Relaxed structures: amorphous Sb36Te34Se30

A learned potential made each cell by melting and quenching, and DFT then relaxed it at 0 K.

A cell of the glass, with its volume free (36 Sb, 30 Se and 34 Te atoms), relaxed in r2SCAN+rVV10:
100
Lattice="14.9108 0 0 0 14.9108 0 0 0 14.9108" pbc="T T T"
Te 3.849 14.019 0.111
Sb 0.379 14.223 0.162
Sb 4.934 10.748 0.411
Te 1.851 3.478 0.527
Sb 12.552 9.495 0.714
Te 11.697 4.542 0.774
Se 12.788 13.993 0.819
Se 9.106 0.661 0.949
Te 14.497 1.921 0.95
Se 7.304 11.778 1.073
Se 8.027 4.179 1.562
Sb 3.927 7.512 1.569
Se 5.505 2.385 1.706
Te 0.348 10.905 1.824
Se 11.008 11.307 2.011
Sb 3.105 1.442 2.128
Sb 6.849 0.112 2.218
Sb 9.883 6.266 2.264
Sb 9.846 2.55 2.858
Sb 13.134 12.708 3.076
Se 5.355 5.991 3.191
Se 4.333 9.526 3.252
Se 1.109 7.527 3.407
Se 8.278 8.898 3.449
Se 11.958 7.789 3.524
Sb 6.946 11.195 3.622
Sb 2.432 12.419 3.789
Te 11.963 0.464 4.131
Te 2.761 3.39 4.3
Te 13.65 4.534 4.325
Te 0.564 14.486 4.317
Se 9.713 4.939 4.507
Sb 14.752 9.521 4.515
Sb 10.416 10.069 4.494
Te 8.063 1.129 4.641
Se 8.955 12.429 4.743
Te 4.768 14.071 4.799
Sb 5.74 3.085 5.045
Sb 5.728 7.835 4.976
Sb 1.093 5.968 5.507
Sb 11.906 6.364 5.76
Se 1.761 10.866 5.813
Se 12.471 11.859 6.194
Sb 2.516 1.267 6.294
Sb 13.292 2.562 6.466
Te 6.863 5.317 6.54
Sb 11.062 14.436 6.626
Se 10.516 2.298 6.814
Te 3.446 7.831 6.871
Se 6.238 10.976 6.923
Te 14.376 7.746 7.013
Te 9.825 8.684 7.279
Sb 14.741 13.046 7.294
Se 1.115 3.166 7.521
Te 5.024 2.05 7.687
Sb 8.628 11.785 7.815
Sb 5.379 14.025 7.78
Se 7.891 14.377 8.083
Se 13.101 0.054 8.259
Se 12.959 4.386 8.393
Te 12.146 9.863 8.396
Sb 4.83 5.971 8.482
Te 1.99 14.54 8.932
Se 6.692 7.631 9.349
Sb 5.645 9.991 9.25
Sb 10.985 3.026 9.407
Se 9.648 5.233 9.397
Te 2.52 10.782 9.7
Sb 0.68 1.935 9.867
Te 14.715 11.446 9.858
Te 11.274 12.281 9.918
Se 7.733 11.067 10.257
Te 1.679 6.938 10.516
Te 12.262 7.803 10.558
Sb 7.467 4.852 10.753
Te 7.444 2.025 10.917
Se 2.796 2.883 11.025
Te 4.543 14.477 11.051
Te 10.273 14.63 11.66
Te 12.899 3.611 11.951
Sb 14.59 8.834 11.955
Sb 10.67 10.417 12.134
Sb 3.727 8.154 12.206
Sb 2.996 12.202 12.192
Te 14.6 14.474 12.294
Sb 1.576 4.716 12.421
Se 5.438 11.332 12.768
Se 8.228 5.592 13.117
Te 12.476 1.233 13.156
Sb 11.418 6.287 13.334
Te 6.158 2.257 13.43
Se 13 10.879 13.36
Sb 6.159 14.102 13.372
Te 4.031 5.627 13.489
Te 9.608 12.754 13.532
Se 2.216 9.573 13.742
Te 14.129 7.008 14.114
Sb 8.824 3.146 14.198
Te 9.994 8.47 14.601
Se 5.867 8.314 14.894

A cell of the glass, with its volume free (36 Sb, 30 Se and 34 Te atoms), relaxed in r2SCAN+rVV10:
100
Lattice="14.8449 0 0 0 14.8449 0 0 0 14.8449" pbc="T T T"
Se 9.841 13.529 0.033
Te 10.509 4.866 0.121
Se 6.245 5.015 0.148
Se 5.331 12.033 0.119
Te 14.224 7.99 0.614
Te 8.404 1.842 0.662
Sb 1.726 0.966 0.995
Te 1.529 6.157 1.099
Sb 7.118 10.556 1.431
Sb 4.212 4.041 1.479
Se 5.843 8.37 1.584
Sb 5.83 0.347 1.694
Sb 2.894 11.647 1.722
Sb 8.123 4.432 1.917
Sb 14.553 4.309 2.297
Te 9.07 7.716 2.333
Se 0.182 11.326 2.337
Sb 11.577 6.446 2.35
Se 12.154 1.949 2.505
Sb 9.846 0.502 2.79
Se 1.507 2.579 3.041
Te 3.233 14.281 3.027
Se 7.321 13.569 3.122
Sb 14.141 13.682 3.153
Te 5.7 2.575 3.493
Te 11.585 12.737 3.817
Se 10.625 4.846 4.16
Te 3.251 10.19 4.226
Te 3.617 5.658 4.341
Sb 5.52 8.449 4.311
Sb 1.196 7.224 4.434
Te 12.847 8.617 4.523
Se 14.467 5.181 4.775
Se 9.105 1.799 4.935
Se 7.486 10.178 4.852
Sb 9.62 6.965 5.36
Sb 7.027 14.786 5.525
Te 0.754 13.269 5.619
Se 7.332 5.719 5.68
Te 11.843 10.73 5.99
Se 13.291 2.081 6.211
Te 4.645 12.792 6.196
Sb 11.174 0.403 6.484
Te 2.733 1.703 6.517
Sb 3.957 4.305 6.78
Te 8.842 13.01 6.792
Se 1.409 7.597 7.079
Se 4.75 8.755 7.133
Sb 6.555 10.745 7.226
Se 10.878 5.483 7.499
Sb 13.027 7.095 7.466
Sb 14.255 11.542 7.503
Sb 14.811 0.629 7.695
Sb 6.518 6.621 7.991
Te 1.611 5.258 8.09
Te 6.424 1.645 8.187
Te 2.927 10.784 8.498
Sb 4.156 14.666 8.459
Se 10.271 1.618 8.608
Te 8.549 8.475 8.559
Se 12.089 9.269 8.553
Te 12.598 13.57 8.575
Sb 12.645 3.775 9.381
Te 8.164 4.509 9.406
Sb 8.379 14.663 9.37
Te 1.612 13.07 9.495
Se 13.866 6.108 9.832
Se 14.783 2.297 10.105
Sb 4.368 3.907 10.307
Sb 10.223 6.352 10.279
Te 5.774 12.79 10.273
Te 1.893 9.273 10.669
Sb 4.099 7.473 10.779
Te 9.725 11.953 10.929
Te 3.368 1.355 11.097
Se 6.577 4.739 11.434
Te 13.979 11.42 11.429
Se 11.257 4.13 11.534
Sb 7.572 9.26 11.718
Se 11.816 0.476 11.794
Te 7.946 1.099 12.064
Sb 12.188 9.222 12.116
Sb 14.344 0.677 12.266
Te 2.942 5.38 12.252
Sb 5.449 14.703 12.368
Te 8.909 7.038 12.757
Te 14.009 7.137 12.79
Se 5.25 8.521 12.888
Sb 3.652 11.043 12.947
Sb 8.106 12.826 13.101
Sb 11.742 12.991 13.078
Te 14.346 3.013 13.928
Se 2.173 13.154 13.859
Se 8.554 10.263 14.042
Sb 0.024 11.606 14.348
Se 2.127 9.538 14.42
Se 3.766 2.081 14.606
Sb 11.686 2.2 14.818
Te 12.065 10.136 14.806
Se 13.539 13.962 14.822

A cell of the glass, with its volume free (36 Sb, 30 Se and 34 Te atoms), relaxed in r2SCAN+rVV10:
100
Lattice="14.9102 0 0 0 14.9102 0 0 0 14.9102" pbc="T T T"
Sb 9.372 12.501 0.026
Se 7.64 5.059 0.413
Se 4.095 11.438 0.368
Sb 3.816 14.09 0.553
Se 13.339 10.577 0.725
Te 9.576 9.721 0.757
Sb 10.66 0.882 0.945
Sb 1.437 10.803 0.862
Se 4.37 2.579 0.983
Te 13.465 0.879 1.16
Sb 6.927 2.278 1.301
Sb 10.185 4.929 1.284
Te 6.518 14.238 1.366
Te 13.455 4.475 1.597
Te 5.703 8.16 1.567
Te 2.171 5.399 2.098
Sb 11.838 8.665 2.231
Sb 14.646 6.998 2.333
Sb 6.076 10.782 2.469
Te 10.876 13.219 2.516
Se 10.023 2.705 2.765
Se 1.359 1.531 2.929
Se 2.383 12.856 3.129
Se 9.931 6.715 3.184
Sb 3.739 2.929 3.502
Sb 3.841 7.175 3.65
Se 2.06 9.001 3.596
Te 6.642 3.866 3.784
Sb 0.182 3.852 4.039
Te 8.575 13.644 4.057
Te 14.264 11.384 4.406
Se 4.57 0.668 4.473
Te 8.196 10.167 4.505
Sb 3.87 10.99 4.518
Te 11.803 10.078 4.71
Se 14.224 6.385 4.845
Sb 2.039 14.791 4.87
Sb 7.293 7.583 5.055
Te 13.587 13.989 5.076
Sb 11.756 4.747 5.24
Se 13.257 2.562 5.451
Sb 7.076 1.964 5.809
Se 5.477 12.904 5.905
Se 1.867 3.697 6.213
Sb 10.196 14.374 6.338
Te 2.63 6.1 6.485
Te 5.101 8.829 6.554
Te 9.429 3.362 6.74
Se 1.968 11.917 6.941
Te 9.258 7.65 7.092
Sb 6.775 11.134 7.354
Se 10.965 12.125 7.418
Te 5.329 5.562 7.502
Se 12.192 5.418 7.712
Te 5.213 2.829 7.78
Te 1.322 1.025 8.036
Sb 14.09 14.167 8
Te 7.937 14.165 8.14
Se 13.872 10.608 8.286
Sb 3.756 13.308 8.308
Te 12.074 1.239 8.465
Sb 13.878 3.56 8.512
Te 8.576 5.428 8.618
Se 0.242 7.244 8.999
Sb 1.416 10.486 9.068
Se 5.13 11.448 9.476
Sb 13.035 8.589 9.698
Sb 9.996 12.983 9.732
Te 2.081 4.135 9.891
Te 8.911 10.398 10.119
Se 8.59 2.549 10.281
Se 1.712 12.868 10.28
Te 7.193 7.425 10.661
Se 3.378 7.761 10.808
Sb 6.586 1.045 10.881
Sb 4.804 5.601 10.993
Te 13.109 4.654 11.095
Sb 0.664 6.156 11.35
Sb 2.024 1.727 11.529
Sb 10.343 0.67 11.648
Te 14.347 0.657 11.693
Se 14.298 9.336 11.842
Te 10.29 6.986 12.24
Se 8.134 14.301 12.211
Sb 3.003 11.957 12.454
Te 7.664 10.799 12.566
Sb 7.984 4.199 12.715
Se 4.249 14.21 12.786
Se 6.019 2.484 13.037
Sb 4.194 8.304 13.347
Sb 7.924 8.052 13.426
Sb 12.198 9.725 13.449
Te 11.577 13.386 13.381
Te 10.451 2.91 13.484
Se 4.585 5.759 13.615
Sb 13.783 2.633 13.722
Se 0.887 12.513 13.84
Te 1.593 3.265 13.896
Se 12.096 7.152 14.096
Te 1.608 8.283 14.412

A cell of the glass, with its volume free (36 Sb, 30 Se and 34 Te atoms), relaxed in r2SCAN+rVV10:
100
Lattice="14.8984 0 0 0 14.8984 0 0 0 14.8984" pbc="T T T"
Te 14.834 9.914 0.018
Te 8.85 6.782 0.146
Se 12.85 6.273 0.153
Te 2.6 9.212 0.513
Se 0.416 3.726 0.65
Sb 14.378 0.646 0.679
Sb 1.309 6.295 0.66
Se 8.921 13.87 0.859
Te 10.538 3.029 1.101
Sb 6.928 9.34 1.192
Sb 10.971 8.203 1.421
Se 14.687 12.993 1.379
Sb 7.8 3.705 1.518
Sb 12.011 12.906 1.492
Te 3.551 12.411 1.95
Sb 4.032 0.39 2.447
Te 6.255 11.966 2.356
Se 9.079 9.925 2.458
Se 4.325 3.428 2.728
Te 7.279 1.181 2.816
Se 12.103 0.273 2.922
Te 1.209 0.646 3.088
Se 1.866 6.279 3.178
Sb 1.695 3.621 3.522
Se 1.104 10.182 3.695
Se 12.621 10.214 3.842
Sb 13.625 6.549 3.892
Te 7.668 5.174 3.977
Te 4.391 8.772 3.985
Se 10.962 6.687 4.053
Te 13.722 3.768 4.457
Sb 10.332 4.174 4.504
Te 9.766 12.832 4.539
Sb 5.751 2.54 4.782
Sb 3.112 11.319 4.928
Se 4.488 0.152 4.971
Sb 12.486 13.752 5.154
Sb 6.873 8.473 5.331
Sb 10.517 10.207 5.433
Se 9.019 1.436 5.594
Sb 14.489 10.21 5.873
Se 2.561 3.754 6.043
Te 0.867 13.388 6.155
Te 14.154 7.365 6.529
Sb 7.93 14.015 6.458
Sb 3.152 7.44 6.558
Te 6.741 10.958 6.71
Se 12.576 0.687 6.948
Sb 0.508 2.387 6.887
Se 10.899 4.361 7.009
Se 5.68 7.141 7.275
Se 11.875 11.147 7.437
Te 2.433 10.014 7.483
Te 9.375 7.666 7.551
Sb 10.267 1.759 7.836
Te 7.619 3.867 7.884
Se 9.287 14.033 8.557
Sb 1.385 13.313 8.892
Te 2.258 1.146 8.999
Sb 11.547 8.997 9.021
Sb 7.375 9.289 9.011
Te 5.21 13.521 8.974
Te 14.199 3.889 9.06
Te 5.402 2.901 9.168
Se 2.96 6.42 9.193
Sb 0.485 6.555 9.717
Sb 9.169 5.379 9.767
Te 13.844 13.977 10.207
Sb 6.861 0.603 10.351
Te 9.632 10.642 10.376
Te 14.377 10.027 10.61
Te 5.668 11.507 10.818
Sb 2.985 10.321 10.989
Sb 0.319 1.891 11.129
Te 11.405 1.884 11.111
Te 7.184 6.876 11.17
Se 11.4 6.908 11.385
Te 8.851 3.184 11.744
Se 2.694 3.135 11.97
Se 8.56 13.636 12.129
Se 5.001 0.312 12.185
Sb 3.498 5.75 12.221
Se 0.746 6.187 12.286
Sb 14.65 12.164 12.446
Se 2.371 12.376 12.412
Sb 9.466 8.454 12.492
Se 12.949 3.012 12.886
Te 6.319 4.336 12.887
Sb 13.47 8.12 12.983
Te 4.105 8.684 13.088
Se 1.311 0.397 13.679
Sb 9.651 0.565 13.739
Sb 11.034 4.847 13.763
Se 7.558 10.403 13.776
Te 12.176 14.124 13.826
Te 11.562 10.111 14.038
Te 5.958 1.727 14.091
Sb 7.024 12.975 14.223
Sb 2.619 2.643 14.535
Se 3.717 5.448 14.837

A cell of the glass, with its volume free (36 Sb, 30 Se and 34 Te atoms), relaxed in r2SCAN+rVV10:
100
Lattice="14.8478 0 0 0 14.8478 0 0 0 14.8478" pbc="T T T"
Te 3.449 7.242 0.155
Sb 13.344 0.59 0.435
Te 6.417 2.533 0.635
Se 10.002 2.998 0.639
Te 6.454 8.987 0.64
Sb 4.325 13.227 0.568
Sb 12.183 4.348 0.838
Se 0.642 13.989 0.809
Sb 12.036 8.217 1.098
Te 8.998 10.044 1.322
Se 14.437 7.154 1.353
Te 2.324 2.529 1.51
Sb 4.542 4.268 1.941
Te 11.584 13.868 1.961
Sb 8.658 4.774 2.097
Sb 14.266 11.992 2.099
Te 1.928 10.393 2.21
Te 5.903 14.825 2.298
Se 11.064 5.956 2.693
Te 13.305 2.211 3.022
Sb 0.556 4.162 3.029
Sb 5.348 8.69 3.262
Te 12.18 9.791 3.548
Se 2.882 6.323 3.73
Se 6.543 10.985 3.831
Sb 9.076 9.828 4.153
Te 7.375 7.056 4.261
Se 9.393 1.513 4.382
Te 5.323 3.173 4.387
Te 14.661 13.49 4.456
Sb 3.874 0.068 4.605
Te 9.782 12.696 4.672
Te 9.804 3.965 4.764
Se 13.863 6.758 4.934
Se 3.135 12.37 4.871
Sb 1.45 8.295 5.231
Te 1.323 3.23 5.601
Sb 11.374 0.531 5.827
Sb 3.629 4.975 5.836
Te 6.358 14.601 5.937
Sb 13.009 11.866 6.031
Se 4.065 9.018 6.234
Sb 5.159 11.476 6.191
Se 10.182 6.629 6.52
Sb 12.468 8.421 6.481
Se 12.214 2.841 6.857
Se 14.692 9.995 7.026
Sb 14.519 5.326 7.153
Sb 8.797 12.406 7.358
Se 1.732 6.885 7.457
Te 2.614 0.465 7.566
Te 7.585 3.549 7.781
Sb 7.418 6.591 7.977
Se 13.27 13.54 8.03
Te 9.713 0.075 8.118
Sb 14.177 1.583 8.217
Se 6.987 9.531 8.214
Te 4.911 2.946 8.283
Se 10.631 10.65 8.299
Sb 5.266 0.125 8.551
Sb 1.56 12.691 8.573
Sb 11.068 5.532 8.682
Se 13.052 7.279 8.878
Se 4.033 11.931 8.943
Sb 4.525 9 9.128
Se 5.179 6.353 9.303
Se 0.662 3.64 9.419
Sb 11.876 12.137 10.185
Se 7.595 12.769 10.198
Te 9.04 6.658 10.347
Se 12.853 1.275 10.382
Sb 8.082 10.295 10.533
Te 14.433 10.807 10.477
Se 1.505 14.302 10.754
Sb 7.592 3.747 10.87
Sb 13.427 3.808 11.011
Te 2.031 8.079 11.085
Se 6.667 1.28 11.315
Sb 9.11 0.38 11.582
Se 9.915 2.938 11.632
Te 5.628 9.747 11.839
Sb 4.072 13.525 11.795
Te 14.742 6.662 12.13
Te 10.821 9.998 12.146
Te 3.298 3.997 12.164
Sb 4.312 6.685 12.239
Sb 0.407 12.603 12.565
Se 2.793 11.441 12.791
Se 12.146 14.079 12.853
Se 14.406 2.946 13.26
Te 11.277 6.208 13.471
Te 6.533 12.556 13.608
Te 6.691 4.909 13.66
Se 3.577 0.292 13.823
Sb 1.302 4.854 13.952
Te 12.921 10.425 14.033
Te 8.671 6.815 14.39
Sb 10.704 12.567 14.39
Te 8.4 14.579 14.369
Sb 1.087 8.865 14.835

A cell of the glass, with its volume free (36 Sb, 30 Se and 34 Te atoms), relaxed in r2SCAN+rVV10:
100
Lattice="14.8786 0 0 0 14.8786 0 0 0 14.8786" pbc="T T T"
Sb 7.409 1.878 0.048
Sb 5.652 9.663 0.229
Te 3.178 11.598 0.32
Se 8.157 8.418 0.625
Sb 3.501 2.679 0.842
Sb 0.9 5.66 0.802
Te 12.729 4.644 1.004
Te 6.057 4.926 1.065
Se 9.593 2.608 1.346
Se 12.207 9.463 1.256
Se 6.938 11.578 1.448
Sb 5.061 13.423 1.381
Se 2.29 0.401 1.485
Sb 14.171 11.138 1.483
Te 12.559 0.003 1.81
Sb 14.176 2.382 1.918
Te 0.773 8.854 2.292
Sb 9.766 0.134 2.404
Se 5.482 1.675 2.902
Te 4.624 8.274 2.985
Te 2.273 4.546 3.157
Te 9.043 6.632 3.197
Sb 2.86 10.592 3.232
Sb 7.106 3.605 3.482
Sb 11.168 4.698 3.678
Te 10.146 12.053 3.667
Sb 2.878 0.39 4.034
Se 4.524 13.187 3.957
Sb 11.078 8.846 4.299
Te 7.619 12.975 4.421
Se 0.865 13.581 4.359
Se 13.59 2.678 4.464
Se 12.703 6.672 4.498
Te 6.403 9.206 4.891
Se 5.709 5.155 5.041
Te 10.356 1.094 5.184
Sb 0.26 4.666 5.195
Te 13.48 10.463 5.262
Sb 12.171 13.727 5.321
Sb 7.826 6.59 5.801
Sb 0.625 8.363 5.838
Se 2.429 10.275 6.068
Se 9.782 4.508 6.249
Se 6.725 1.886 6.323
Se 3.07 6.832 6.581
Se 9.983 8.688 6.657
Sb 8.259 14.652 6.673
Te 1.933 3.193 6.922
Sb 0.845 13.107 6.944
Te 13.862 0.349 7.339
Sb 11.51 6.175 7.383
Sb 4.66 8.894 7.376
Te 10.725 12.562 7.511
Se 4.804 13.216 7.458
Se 13.026 3.934 7.609
Sb 12.31 10.043 7.994
Sb 4.264 4.992 8.068
Sb 2.892 14.818 8.278
Sb 7.617 3.212 8.433
Se 6.88 10.375 8.366
Te 14.454 7.912 8.478
Se 6.014 7.002 8.838
Sb 0.257 4.62 9.089
Se 2.941 9.432 9.407
Sb 12.439 13.859 9.545
Te 9.389 1.312 9.61
Te 9.719 5.996 9.669
Te 14.154 11.581 9.719
Sb 5.309 11.913 9.666
Se 0.683 2.033 9.924
Te 5.403 2.218 9.936
Te 9.869 9.891 10.058
Te 11.805 2.643 10.269
Se 7.159 13.602 10.521
Te 2.973 5.365 10.661
Te 2.371 13.604 10.821
Sb 4.313 7.868 10.92
Sb 11.809 7.241 10.99
Te 10.389 12.236 11.464
Te 13.653 5.026 11.796
Sb 1.255 0.981 12.202
Sb 5.521 3.793 12.292
Se 7.389 6.792 12.333
Sb 12.603 10.573 12.506
Se 6.458 10.696 12.656
Te 13.577 14.522 12.694
Se 8.148 3.322 12.844
Te 12 1.887 12.945
Sb 8.905 8.968 13.038
Sb 6.404 13.293 12.967
Te 2.184 8.522 13.107
Te 14.521 7.441 13.162
Se 4.56 1.618 13.422
Se 10.99 7.235 13.442
Se 14.721 11.454 13.783
Te 8.828 14.374 14.019
Se 1.282 3.511 14.231
Sb 8.393 5.736 14.474
Te 10.776 11.044 14.664
Te 3.607 6.77 14.752
